Relaxed point defects in Zn2AgAlO4 (Pmn21)

Each is one defect in a periodic cell, named by the atoms that it adds and removes. Nearby atoms may have rearranged, and its site needn't be the most stable one. Unless it was free, the lattice is the bulk crystal's, which may come from another functional.

One O vacancy (Ag8Al8O31Zn16, charge +2), relaxed in r2SCAN:
63
Lattice="6.7183 5.4471 -5.3317 6.7183 -5.4471 -5.3317 -6.7183 5.4471 -5.3317" pbc="T T T"
O 6.722 4.16 -14.267
Zn 8.39 3.645 -13.377
Zn 5.039 3.681 -13.384
O 3.358 1.236 -11.573
O 10.058 1.26 -11.589
O 3.385 6.742 -11.609
O 1.368 3.603 -11.403
O 8.101 3.639 -11.429
O 5.292 3.69 -11.424
O 1.444 9.098 -11.378
O 6.684 0.84 -10.948
Zn 1.643 1.733 -10.752
Zn 8.416 1.84 -10.672
Zn 4.958 1.923 -10.679
Al 6.708 4.419 -10.688
Ag 3.306 4.565 -10.669
Zn 1.688 7.244 -10.699
Al 0.022 9.874 -10.676
O 0.034 4.177 -8.956
O 6.691 -1.269 -8.865
O 6.747 4.135 -8.948
O 1.961 1.801 -8.786
O -1.962 1.817 -8.741
O 4.734 1.83 -8.741
O 8.705 1.846 -8.74
O -1.979 7.287 -8.724
O 1.978 7.259 -8.75
Zn 1.809 3.687 -8.49
O 10.044 -0.737 -8.371
O 3.363 -0.729 -8.305
O 3.394 4.694 -8.235
Zn -1.633 3.634 -8.062
Zn 8.399 -1.794 -8.023
Ag 0 0.907 -7.951
Al 3.346 1.023 -8.022
Al 10.082 1.013 -8.027
Zn 5.102 3.638 -8.001
Zn 8.427 3.67 -8.001
Al -3.33 6.443 -7.987
Ag 0.007 6.379 -7.955
Al 3.355 6.461 -8.009
Zn 4.995 -1.835 -7.944
Ag 6.739 1.057 -7.904
O 3.322 1.406 -6.284
O -1.153 3.545 -6.137
O 5.352 3.606 -6.064
O 5.292 -1.825 -6.027
O 6.693 -4.724 -5.645
O 0.016 0.729 -5.621
O 6.712 0.749 -5.634
Al 6.697 -0.995 -5.378
Zn -1.666 1.77 -5.351
Zn 5.031 -3.675 -5.348
Ag 3.323 -0.935 -5.263
Zn 5.044 1.797 -5.331
Ag -3.255 4.502 -5.273
Ag 3.392 4.547 -5.32
Zn 1.758 1.397 -5.218
Al -0.392 4.69 -5.12
O -1.981 1.83 -3.411
O 1.977 1.811 -3.362
O 3.413 -0.748 -2.961
Ag -0.04 0.875 -2.607

One Zn vacancy (Ag8Al8O32Zn15, charge -2), relaxed in r2SCAN:
63
Lattice="6.7183 5.4471 -5.3317 6.7183 -5.4471 -5.3317 -6.7183 5.4471 -5.3317" pbc="T T T"
O 6.728 4.173 -14.28
Zn 5.068 3.649 -13.365
Zn 8.39 3.682 -13.345
Al 3.391 6.468 -13.348
O 10.094 1.264 -11.586
O 3.304 6.799 -11.617
O 3.395 1.176 -11.546
O 5.307 3.501 -11.428
O 8.075 3.585 -11.409
O 1.379 3.661 -11.423
O 1.357 9.08 -11.428
O 6.708 0.753 -10.912
Zn 1.681 1.802 -10.799
Zn 5.03 1.733 -10.664
Zn 8.416 1.755 -10.705
Al 6.656 4.377 -10.705
Ag 3.383 4.548 -10.677
Zn 1.659 7.261 -10.666
O 6.719 4.097 -8.955
O 0.008 4.15 -8.962
O 6.712 -1.27 -8.939
O 2.036 1.845 -8.837
O 8.725 1.821 -8.757
O -1.922 1.797 -8.726
O 4.783 1.837 -8.74
O -1.955 7.249 -8.706
O 1.958 7.275 -8.712
O 3.41 4.732 -8.371
O 3.346 -0.726 -8.334
O 10.114 -0.728 -8.255
Zn 8.411 -1.815 -8.075
Zn 1.717 3.637 -8.054
Zn 5.039 -1.748 -7.992
Al 3.388 1.028 -8.027
Zn -1.639 3.619 -8.025
Zn 5.045 3.656 -8.001
Zn 8.408 3.653 -8.048
Al -3.346 6.425 -7.977
Al 3.353 6.457 -7.993
Ag 6.744 0.928 -7.941
Ag 0.004 6.312 -7.906
Ag 0.245 1.034 -7.767
O 3.509 1.29 -6.332
O 1.411 3.884 -6.214
O 5.297 -1.796 -6.051
O -1.365 3.623 -6.075
O 5.339 3.663 -6.058
O 6.718 -4.678 -5.667
O -0.312 0.598 -5.716
O 6.73 0.752 -5.619
Zn 5.041 -3.644 -5.353
Al 6.705 -0.999 -5.362
Al 0.031 4.434 -5.362
Al 6.72 4.486 -5.353
Ag 3.202 -0.667 -5.283
Zn -1.724 1.809 -5.339
Zn 5.03 1.808 -5.336
Ag -3.36 4.43 -5.289
Ag 3.277 4.25 -5.209
O -2.024 1.888 -3.385
O 1.968 1.803 -3.179
O 3.394 -0.778 -2.956
Ag -0.01 0.957 -2.844

One Zn vacancy (Ag8Al8O32Zn15, charge -1, atomic moments summing to 0.9 μB), relaxed in r2SCAN:
63
Lattice="6.7183 5.4471 -5.3317 6.7183 -5.4471 -5.3317 -6.7183 5.4471 -5.3317" pbc="T T T"
O 6.742 4.278 -14.264
Zn 5.073 3.685 -13.391
Zn 8.372 3.69 -13.333
O 3.392 1.199 -11.555
O 10.082 1.193 -11.55
O 3.293 6.73 -11.634
O 5.322 3.542 -11.441
O 1.373 3.642 -11.435
O 8.085 3.618 -11.384
O 1.362 9.075 -11.41
O 6.713 0.745 -10.911
Zn 1.674 1.793 -10.789
Zn 5.038 1.76 -10.686
Zn 8.417 1.776 -10.694
Al 6.66 4.392 -10.669
Ag 3.372 4.505 -10.663
Zn 1.668 7.255 -10.667
O -0.002 4.155 -8.958
O 6.698 -1.297 -8.925
O 6.718 4.141 -8.917
O 2 1.824 -8.819
O 8.732 1.834 -8.754
O 4.772 1.858 -8.757
O -1.885 1.767 -8.707
O -1.933 7.262 -8.704
O 1.97 7.287 -8.704
O 10.102 -0.746 -8.381
O 3.35 -0.717 -8.297
O 3.386 4.708 -8.34
Zn 8.433 -1.794 -8.075
Zn 1.689 3.655 -8.067
Zn 5.024 -1.754 -7.973
Ag 6.742 0.928 -7.964
Al 3.394 1.042 -8.026
Al 10.112 0.992 -8.049
Zn -1.655 3.604 -8.03
Zn 5.061 3.658 -7.983
Zn 8.408 3.654 -8.032
Al -3.314 6.42 -7.979
Al 3.337 6.437 -7.965
Ag 0.021 6.316 -7.901
Ag 0.337 1.096 -7.576
O 3.509 1.343 -6.324
O 1.327 3.765 -6.191
O -1.419 3.635 -6.064
O 5.282 -1.818 -6.034
O 5.35 3.654 -6.018
O 6.721 -4.67 -5.797
O -0.308 0.648 -5.602
O 6.749 0.731 -5.637
Al 6.702 -1.017 -5.365
Ag 3.255 4.023 -5.43
Al 6.735 4.514 -5.354
Zn 5.043 -3.678 -5.338
Ag 3.257 -0.652 -5.303
Zn -1.804 1.831 -5.34
Zn 5.08 1.764 -5.327
Al -0.019 4.43 -5.342
Ag -3.395 4.476 -5.256
O -2.021 1.849 -3.354
O 2.013 1.81 -3.235
O 3.392 -0.776 -2.969
Ag 0.038 1.131 -3.013

One Al vacancy (Ag8Al7O32Zn16, charge -3), relaxed in r2SCAN:
63
Lattice="6.7183 5.4471 -5.3317 6.7183 -5.4471 -5.3317 -6.7183 5.4471 -5.3317" pbc="T T T"
O 6.718 4.164 -14.224
Zn 5.042 3.684 -13.27
Zn 8.394 3.685 -13.271
O 3.371 1.264 -11.579
O 10.065 1.264 -11.58
O 1.48 3.534 -11.643
O 3.348 6.763 -11.624
O 1.406 9.191 -11.4
O 5.303 3.666 -11.334
O 8.13 3.665 -11.334
O 6.718 0.763 -11.106
Zn 5.06 1.801 -10.681
Zn 8.376 1.8 -10.681
Zn 1.632 1.925 -10.683
Al 6.717 4.453 -10.658
Zn 1.735 7.345 -10.65
Al -0.001 9.916 -10.637
Ag 2.955 4.54 -10.496
O 6.719 -1.259 -9.043
O 6.718 4.237 -8.911
O -0.001 3.917 -8.819
O -2.039 1.807 -8.749
O 2.038 1.806 -8.749
O 4.819 1.805 -8.728
O 8.616 1.805 -8.728
O -2.037 7.344 -8.683
O 2.037 7.344 -8.683
Ag 0 6.091 -8.358
O 3.326 -0.722 -8.345
O 10.11 -0.721 -8.346
O 3.418 4.715 -8.289
Zn 4.998 -1.837 -8.16
Zn 8.441 -1.838 -8.162
Zn -1.696 3.661 -8.063
Zn 1.693 3.659 -8.062
Ag -0.001 1.03 -8.026
Al 3.422 1.01 -8.031
Al 10.015 1.01 -8.031
Zn 5.086 3.609 -8.014
Zn 8.35 3.608 -8.013
Al 3.386 6.463 -7.987
Ag 6.719 0.164 -7.299
O 5.235 -1.91 -6.309
O 3.37 1.318 -6.292
O -1.399 3.604 -6.077
O 1.398 3.604 -6.076
O 5.311 3.743 -6.069
O -0.001 0.736 -5.683
O 6.718 -4.684 -5.55
O 6.719 1.167 -5.459
Zn 5.088 -3.52 -5.35
Zn -1.678 1.759 -5.425
Zn 1.676 1.758 -5.425
Al -0.001 4.478 -5.45
Zn 4.984 1.896 -5.318
Ag -3.315 4.565 -5.295
Ag 3.314 4.565 -5.296
Ag 3.744 -0.908 -5.167
O -1.956 1.748 -3.484
O 1.956 1.747 -3.484
O 3.299 -0.732 -2.954
Al 3.332 1.016 -2.655
Ag 0 0.991 -2.511

One Al vacancy (Ag8Al7O32Zn16, charge -2, atomic moments summing to 0.9 μB), relaxed in r2SCAN:
63
Lattice="6.7183 5.4471 -5.3317 6.7183 -5.4471 -5.3317 -6.7183 5.4471 -5.3317" pbc="T T T"
O 6.717 4.171 -14.229
Zn 5.042 3.693 -13.281
Zn 8.393 3.693 -13.282
O 3.353 1.286 -11.584
O 10.083 1.287 -11.583
O 1.476 3.625 -11.644
O 3.342 6.761 -11.641
O 1.381 9.144 -11.406
O 5.312 3.63 -11.341
O 8.121 3.629 -11.342
O 6.718 0.728 -11.216
Zn 5.064 1.763 -10.683
Zn 8.371 1.762 -10.683
Zn 1.631 1.981 -10.714
Al 6.717 4.44 -10.667
Ag 3.13 4.503 -10.553
O 0 6.493 -10.593
Zn 1.748 7.333 -10.649
Al -0.001 9.927 -10.643
O 6.718 -1.21 -9.01
O 6.718 4.236 -8.919
O -2.051 1.854 -8.771
O 2.049 1.853 -8.772
O 4.859 1.771 -8.724
O 8.576 1.771 -8.723
O -0.001 4.069 -8.681
O -2.044 7.346 -8.683
O 2.043 7.346 -8.683
O 3.315 -0.716 -8.362
O 10.121 -0.716 -8.364
O 3.418 4.711 -8.28
Ag 0 6.198 -8.344
Zn 4.976 -1.843 -8.184
Zn 8.46 -1.843 -8.186
Al 3.421 1.016 -8.054
Al 10.015 1.016 -8.053
Ag -0.001 1.068 -8.065
Zn 5.088 3.598 -8.026
Zn 8.349 3.598 -8.026
Zn -1.725 3.673 -8.025
Zn 1.724 3.672 -8.026
Al 3.394 6.461 -7.99
Ag 6.719 0.04 -7.107
O 5.241 -1.82 -6.31
O 3.376 1.315 -6.31
O 5.336 3.697 -6.074
O -1.408 3.588 -6.041
O 1.406 3.588 -6.042
O 0 0.716 -5.723
O 6.718 -4.662 -5.551
Zn 5.088 -3.464 -5.38
Zn -1.676 1.734 -5.427
Zn 1.676 1.734 -5.428
Al -0.001 4.457 -5.433
Zn 4.97 1.886 -5.317
Ag -3.343 4.569 -5.321
Ag 3.34 4.569 -5.322
Ag 3.576 -0.943 -5.228
O -1.947 1.744 -3.484
O 1.947 1.743 -3.485
O 3.299 -0.737 -2.949
Al 3.324 1.013 -2.659
Ag 0 0.973 -2.513

One interstitial O atom (Ag8Al8O33Zn16, charge -2), relaxed in r2SCAN:
65
Lattice="6.7183 5.4471 -5.3317 6.7183 -5.4471 -5.3317 -6.7183 5.4471 -5.3317" pbc="T T T"
O 6.725 4.207 -14.185
Zn 5.039 3.635 -13.388
Zn 8.429 3.765 -13.274
O 3.359 6.842 -11.671
O 3.393 1.241 -11.611
O 10.122 1.5 -11.546
O 5.404 3.592 -11.423
O 8.129 3.721 -11.329
O 1.344 8.936 -11.318
O 6.734 0.77 -11.011
Zn 1.693 1.745 -10.715
Zn 5.046 1.757 -10.683
Zn 8.405 1.849 -10.707
Ag 3.57 4.353 -10.702
Al 0.198 4.457 -10.645
Al 6.721 4.482 -10.629
Zn 1.678 7.008 -10.562
Al -0.006 9.82 -10.611
O 1.81 5.066 -9.913
O 6.719 -1.288 -9.033
O -0.22 4.032 -8.933
O 6.721 4.178 -8.893
O -1.977 1.754 -8.754
O 8.676 1.806 -8.761
O 2.011 1.908 -8.787
O 4.777 1.868 -8.737
O -1.976 7.239 -8.7
O 1.994 7.415 -8.59
O 10.078 -0.76 -8.355
O 3.398 -0.665 -8.303
Zn 1.715 3.872 -8.222
Zn 8.402 -1.813 -8.129
Ag 0.058 6.244 -8.065
Zn 5.098 -1.742 -7.976
Ag 6.741 0.852 -7.951
Ag 0.068 1.047 -7.951
Al 10.062 0.989 -8.036
Al 3.368 1.082 -8.033
Zn -1.815 3.597 -8.005
Zn 8.338 3.574 -7.925
Zn 5.073 3.68 -7.941
O 3.503 4.778 -7.874
Al 3.377 6.527 -7.937
O 7.874 -2.135 -6.337
O 3.295 1.323 -6.296
O 1.321 3.637 -6.204
O 5.367 -1.742 -6.053
O -1.458 3.666 -6.066
O 5.319 3.576 -5.968
O 6.553 0.742 -5.737
O 6.721 -4.787 -5.614
O -0.065 0.769 -5.613
Zn 1.622 1.85 -5.436
Al -0.023 4.458 -5.436
Ag 3.294 4.629 -5.369
Zn 5.137 -3.566 -5.346
Ag 3.467 -0.905 -5.263
Zn 4.96 1.746 -5.341
Zn -1.751 1.823 -5.347
Ag -3.464 4.472 -5.253
O 1.997 1.79 -3.498
O -1.977 1.882 -3.398
O 3.245 -0.77 -2.935
Al 3.335 0.977 -2.693
Ag 0.003 0.998 -2.583

One interstitial O atom (Ag8Al8O33Zn16, charge -1, atomic moments summing to 0.9 μB), relaxed in r2SCAN:
65
Lattice="6.7183 5.4471 -5.3317 6.7183 -5.4471 -5.3317 -6.7183 5.4471 -5.3317" pbc="T T T"
O 6.721 4.202 -14.19
Zn 5.046 3.631 -13.355
Zn 8.423 3.777 -13.269
O 3.382 1.251 -11.609
O 10.112 1.385 -11.558
O 1.344 3.449 -11.565
O 3.366 6.715 -11.619
O 5.306 3.651 -11.363
O 8.099 3.686 -11.333
O 1.346 8.962 -11.346
O 6.718 0.772 -11.041
Zn 1.682 1.727 -10.717
Zn 5.044 1.769 -10.692
Zn 8.404 1.824 -10.702
Ag 3.415 4.414 -10.642
Al 0.151 4.477 -10.64
Al 6.705 4.478 -10.629
Zn 1.638 7.101 -10.593
Al -0.004 9.838 -10.614
O 1.708 5.174 -9.838
O 6.731 -1.28 -9.027
O -0.23 4.028 -8.931
O 6.73 4.177 -8.895
O 8.693 1.8 -8.75
O 2.011 1.916 -8.785
O -1.982 1.748 -8.736
O 4.768 1.868 -8.748
O -1.942 7.23 -8.676
O 2.031 7.445 -8.614
O 10.085 -0.782 -8.331
O 3.4 -0.665 -8.289
Zn 1.685 3.826 -8.172
Zn 8.394 -1.815 -8.126
O 3.538 4.755 -8.1
Ag 0.14 6.235 -8.1
Zn 5.091 -1.744 -8.008
Ag 6.737 0.877 -7.966
Ag 0.069 1.032 -7.951
Al 10.066 0.961 -8.021
Al 3.368 1.084 -8.027
Zn -1.826 3.592 -7.999
Zn 8.361 3.596 -7.963
Al 3.396 6.516 -7.972
Zn 5.113 3.648 -7.922
O 3.294 1.321 -6.286
O 1.328 3.647 -6.191
O 5.433 -1.816 -6.09
O -1.462 3.659 -6.062
O 5.308 3.601 -5.963
O 6.519 0.752 -5.754
O 6.728 -4.768 -5.623
O -0.053 0.765 -5.617
Zn 1.623 1.842 -5.422
Al -0.031 4.465 -5.432
Ag 3.287 4.579 -5.365
Zn 5.101 -3.606 -5.335
Ag 3.49 -0.941 -5.316
Zn -1.73 1.829 -5.347
Zn 4.941 1.768 -5.315
Ag -3.461 4.501 -5.244
O 2.004 1.801 -3.481
O -1.948 1.878 -3.399
O 3.264 -0.762 -2.971
Al 3.35 0.98 -2.692
Ag 0.019 0.972 -2.599

One interstitial Ag atom (Ag9Al8O32Zn16, charge +1), loosely relaxed in r2SCAN:
65
Lattice="6.7183 5.4471 -5.3317 6.7183 -5.4471 -5.3317 -6.7183 5.4471 -5.3317" pbc="T T T"
O 6.636 4.299 -14.287
Zn 8.304 3.872 -13.356
Zn 5.053 3.662 -13.349
O 10 1.288 -11.67
O 3.346 1.267 -11.608
O 3.301 6.728 -11.602
O 1.398 3.618 -11.366
O 5.387 3.553 -11.398
O 8.126 3.633 -11.427
O 1.436 9.12 -11.448
O 6.729 0.672 -10.952
Zn 5.036 1.7 -10.735
Zn 1.664 1.779 -10.716
Zn 8.362 1.807 -10.711
Al 6.751 4.427 -10.693
Zn 1.639 7.265 -10.728
Al 0.054 9.918 -10.695
Ag 3.556 4.412 -10.529
O 6.701 -1.458 -8.984
O -0.142 4.168 -8.979
O 6.947 4.157 -8.961
O 4.874 1.613 -8.764
O -2.014 1.761 -8.784
O 2.028 1.845 -8.777
O 1.773 7.562 -8.805
O 8.675 1.806 -8.741
O -2 7.308 -8.718
O 2.68 5.045 -8.608
O 3.337 -0.707 -8.262
O 10.057 -0.782 -8.213
Zn 4.986 -1.803 -8.054
Zn 1.454 3.587 -8.066
Al 3.098 6.685 -8.108
Zn 8.369 -1.934 -7.953
Ag 0.009 1.011 -7.95
Al 3.387 1.034 -8.009
Al 10.062 0.977 -7.992
Zn 6.042 2.855 -7.952
Zn -1.71 3.574 -8.037
Zn 8.631 3.677 -8.027
Ag -0.007 6.358 -7.952
Ag 6.972 0.517 -7.947
Ag 4.14 4.293 -7.361
O 3.357 1.36 -6.277
O 5.33 -1.865 -6.129
O 5.522 3.44 -6.104
O 1.329 3.547 -6.115
O -1.436 3.572 -6.103
O 6.696 -4.697 -5.701
O 6.698 0.713 -5.695
O -0.04 0.72 -5.641
Zn 4.983 -3.682 -5.413
Al 6.693 -1.039 -5.375
Zn -1.737 1.745 -5.382
Al -0.053 4.365 -5.379
Ag 3.383 -0.909 -5.348
Zn 1.658 1.736 -5.333
Zn 5.013 1.683 -5.283
Ag -3.329 4.534 -5.225
Ag 2.968 4.59 -5.003
O -2.133 1.862 -3.466
O 1.919 1.733 -3.387
O 3.46 -0.713 -3.04
Ag -0.228 0.848 -2.688
Al 3.356 1.004 -2.685

One interstitial Ag atom (Ag9Al8O32Zn16, charge +2, atomic moments summing to 1 μB), loosely relaxed in r2SCAN:
65
Lattice="6.7183 5.4471 -5.3317 6.7183 -5.4471 -5.3317 -6.7183 5.4471 -5.3317" pbc="T T T"
O 6.635 4.309 -14.285
Zn 5.052 3.666 -13.351
Zn 8.305 3.866 -13.369
Al 3.346 6.417 -13.312
O 10.005 1.26 -11.669
O 3.353 1.266 -11.607
O 3.315 6.671 -11.573
O 1.423 3.628 -11.353
O 5.336 3.591 -11.381
O 8.1 3.615 -11.439
O 1.449 9.117 -11.448
O 6.73 0.683 -10.961
Zn 5.04 1.703 -10.734
Zn 1.671 1.769 -10.716
Zn 8.366 1.804 -10.696
Al 6.744 4.437 -10.693
Zn 1.639 7.266 -10.736
Al 0.067 9.919 -10.695
Ag 3.538 4.445 -10.51
O 6.705 -1.455 -8.99
O -0.138 4.176 -8.982
O 6.939 4.16 -8.963
O 4.86 1.642 -8.765
O -2.011 1.755 -8.775
O 2.026 1.844 -8.778
O 1.765 7.543 -8.805
O 8.682 1.808 -8.727
O -2.004 7.317 -8.721
O 2.717 5.025 -8.601
O 3.337 -0.714 -8.265
O 10.054 -0.788 -8.217
Zn 4.993 -1.802 -8.058
Zn -1.715 3.58 -8.05
Zn 1.437 3.571 -8.069
Al 3.102 6.692 -8.109
Ag 6.971 0.516 -7.952
Ag 0.004 1.011 -7.958
Al 3.385 1.03 -8.01
Zn 8.631 3.685 -8.03
Ag -0.026 6.356 -7.965
Zn 8.367 -1.934 -7.95
Zn 6.059 2.846 -7.949
Ag 4.128 4.297 -7.332
O 3.357 1.355 -6.274
O 5.335 -1.869 -6.13
O 5.529 3.445 -6.107
O -1.433 3.579 -6.114
O 1.338 3.557 -6.119
O 6.7 -4.697 -5.715
O 6.7 0.717 -5.701
O -0.038 0.727 -5.641
Zn 4.989 -3.682 -5.404
Al 6.697 -1.033 -5.379
Ag 3.368 -0.929 -5.374
Zn -1.721 1.766 -5.378
Al -0.052 4.376 -5.384
Zn 1.658 1.737 -5.332
Zn 5.016 1.682 -5.285
Ag -3.315 4.533 -5.228
Ag 2.945 4.589 -4.993
O -2.125 1.856 -3.463
O 1.905 1.73 -3.38
O 3.459 -0.709 -3.066
Ag -0.223 0.837 -2.682
Al 3.354 1.004 -2.685

One interstitial Zn atom (Ag8Al8O32Zn17, charge +2), relaxed in r2SCAN:
65
Lattice="6.7183 5.4471 -5.3317 6.7183 -5.4471 -5.3317 -6.7183 5.4471 -5.3317" pbc="T T T"
O 6.688 4.08 -14.331
Zn 8.397 3.619 -13.439
Zn 5.059 3.614 -13.344
Al 3.369 6.498 -13.221
O 3.36 1.235 -11.654
O 10.07 1.312 -11.623
O 8.124 3.664 -11.49
O 3.365 6.732 -11.5
O 1.382 3.564 -11.388
O 5.338 3.575 -11.402
O 1.345 9.064 -11.439
O 6.778 0.722 -10.971
Zn 1.671 1.697 -10.773
Zn 5.044 1.712 -10.776
Al 6.728 4.443 -10.766
Zn 8.347 1.912 -10.675
Zn 1.669 7.256 -10.679
Ag 3.358 4.458 -10.608
Ag 9.965 -0.214 -10.174
O 6.752 -1.366 -8.996
O -0.103 4.213 -9.009
O 6.834 4.203 -9.024
O 1.969 1.776 -8.819
O 4.754 1.783 -8.821
O -1.982 7.269 -8.791
O -1.985 1.826 -8.709
O 8.72 1.828 -8.715
O 1.974 7.207 -8.746
O 3.368 -0.772 -8.308
Zn 1.488 3.563 -8.24
Zn 5.238 3.573 -8.249
O 3.363 4.597 -8.187
Zn 5.049 -1.836 -8.094
O 10.074 -0.749 -8.149
Al 3.365 0.971 -8.111
Zn 8.371 -1.841 -7.994
Ag -0.013 0.836 -8.038
Ag 6.739 0.845 -8.041
Zn -1.717 3.667 -8.027
Zn 8.444 3.669 -8.027
Al 3.359 6.4 -8.028
Ag -0.019 6.388 -7.943
Zn 3.373 3.473 -6.482
O 3.361 1.46 -6.372
O 1.446 3.575 -6.162
O 5.286 3.56 -6.174
O 5.317 -1.809 -6.144
O -1.339 3.618 -6.106
O -0.041 0.731 -5.728
O 6.766 0.717 -5.731
O 6.655 -4.734 -5.645
Al 6.709 -1.017 -5.423
Ag 3.365 -0.9 -5.352
Al 0.052 4.418 -5.393
Al 6.664 4.411 -5.397
Zn 5.066 -3.575 -5.337
Zn 1.591 1.674 -5.34
Zn 5.138 1.668 -5.342
Zn -1.664 1.814 -5.338
Ag -3.359 4.458 -5.323
O 1.986 1.821 -3.455
O -1.967 1.755 -3.405
O 3.364 -0.739 -3.063
Al 3.363 0.993 -2.735
Ag 0.027 0.927 -2.614

One interstitial Al atom (Ag8Al9O32Zn16, charge +3), relaxed in r2SCAN:
65
Lattice="6.7183 5.4471 -5.3317 6.7183 -5.4471 -5.3317 -6.7183 5.4471 -5.3317" pbc="T T T"
O 6.732 4.149 -14.231
Al 3.469 6.478 -13.358
Zn 5.016 3.544 -13.289
Zn 8.455 3.526 -13.292
O 9.942 1.198 -11.652
O 3.497 1.193 -11.647
O 3.413 6.845 -11.638
O 1.411 3.663 -11.469
O 1.39 9.174 -11.363
O 5.357 3.616 -11.328
O 8.078 3.615 -11.334
O 6.719 0.733 -11.044
Zn 1.935 1.901 -10.927
Zn 1.69 7.292 -10.752
O 0.007 0.931 -10.655
Zn 8.347 1.774 -10.651
Ag 3.39 4.635 -10.691
Zn 5.089 1.777 -10.649
Al 0.008 9.969 -10.631
Al 6.718 4.384 -10.491
Al 0.003 1.933 -9.144
O 0.004 3.753 -9.078
O 6.729 -1.212 -8.942
O -1.77 1.819 -8.774
O 1.778 1.816 -8.765
O 6.722 4.165 -8.768
O -1.936 7.236 -8.786
O 1.954 7.227 -8.796
O 4.642 1.843 -8.744
O 8.806 1.842 -8.748
O 3.392 4.701 -8.381
O 3.282 -0.717 -8.264
O 10.175 -0.715 -8.266
Zn 5.025 -1.688 -8.097
Zn 8.435 -1.685 -8.095
Al 3.344 6.435 -8.069
Al 3.263 1.031 -8.022
Ag 6.722 1.031 -7.974
Zn 5.023 3.627 -7.953
Zn 8.426 3.631 -7.964
Zn 1.78 3.779 -7.952
Ag 0.009 6.344 -7.992
Zn -1.775 3.777 -7.946
Ag 0.062 0.191 -7.444
O 3.324 1.392 -6.3
O 5.318 -1.782 -6.139
O -1.356 3.61 -6.086
O 1.37 3.616 -6.088
O 5.341 3.725 -6.023
Zn 4.767 -3.527 -5.574
O 6.726 0.752 -5.584
Al 6.724 -0.993 -5.445
Ag 3.33 -0.825 -5.362
O 0.013 0.742 -5.437
Zn 5.044 1.842 -5.408
Al 0.006 4.455 -5.358
Zn -1.688 1.824 -5.283
Zn 1.713 1.837 -5.277
Ag -3.311 4.477 -5.224
Ag 3.322 4.477 -5.225
O -1.975 1.868 -3.338
O 1.991 1.871 -3.334
O 3.341 -0.741 -3.055
Al 3.393 0.993 -2.734
Ag 0.008 1.002 -2.602

O in place of one Ag atom (Ag7Al8O33Zn16, charge +1), loosely relaxed in r2SCAN:
64
Lattice="6.7183 5.4471 -5.3317 6.7183 -5.4471 -5.3317 -6.7183 5.4471 -5.3317" pbc="T T T"
O 6.746 4.185 -14.277
Zn 8.414 3.63 -13.352
Zn 5.172 3.536 -13.347
O 10.084 1.418 -11.693
O 3.363 1.284 -11.601
O 3.364 6.692 -11.648
O 1.391 3.631 -11.409
O 5.327 3.636 -11.412
O 8.084 3.605 -11.409
O 1.414 9.087 -11.427
O 6.708 0.746 -10.995
Zn 8.439 1.714 -10.725
Zn 1.686 1.788 -10.67
Zn 5.042 1.793 -10.675
Ag 3.357 4.501 -10.659
Al 6.722 4.453 -10.688
Zn 1.675 7.238 -10.747
O 10.022 -0.782 -9.691
O 6.691 -1.256 -8.943
O 0.028 4.18 -8.941
O 6.69 4.182 -8.942
O -1.958 1.825 -8.769
O 8.675 1.828 -8.762
O 1.974 7.269 -8.802
O 1.988 1.831 -8.726
O 4.732 1.832 -8.73
O -1.971 7.231 -8.744
O 3.359 4.722 -8.377
O 3.361 -0.753 -8.335
O 10.091 -0.773 -8.241
Al 10.077 1.061 -8.066
Zn -1.657 3.666 -8.054
Zn 8.375 3.669 -8.055
Al 3.362 6.466 -8.057
Zn 8.265 -1.907 -8.014
Zn 5.024 -1.817 -8.021
Ag 0.016 0.961 -7.982
Al 3.361 0.989 -8.004
Ag 6.7 0.966 -7.978
Zn 1.717 3.684 -7.991
Zn 5.002 3.683 -7.988
Ag 0.044 6.365 -7.989
O 3.361 1.197 -6.249
O 5.356 -1.836 -6.078
O -1.407 3.642 -6.095
O 1.337 3.597 -6.105
O 5.383 3.601 -6.103
O 6.736 -4.703 -5.661
O 0.019 0.75 -5.669
O 6.707 0.752 -5.664
Zn 5.012 -3.723 -5.4
Ag 3.36 -1.032 -5.367
Al 6.718 -0.992 -5.354
Zn -1.666 1.791 -5.416
Zn 1.722 1.85 -5.367
Zn 5.001 1.85 -5.372
Al 0.004 4.445 -5.365
Al 6.722 4.441 -5.367
Ag -3.355 4.514 -5.313
O -1.97 1.822 -3.473
O 1.97 1.786 -3.407
O 3.361 -0.763 -3.011
Ag -0.047 0.914 -2.651
Al 3.359 0.978 -2.682
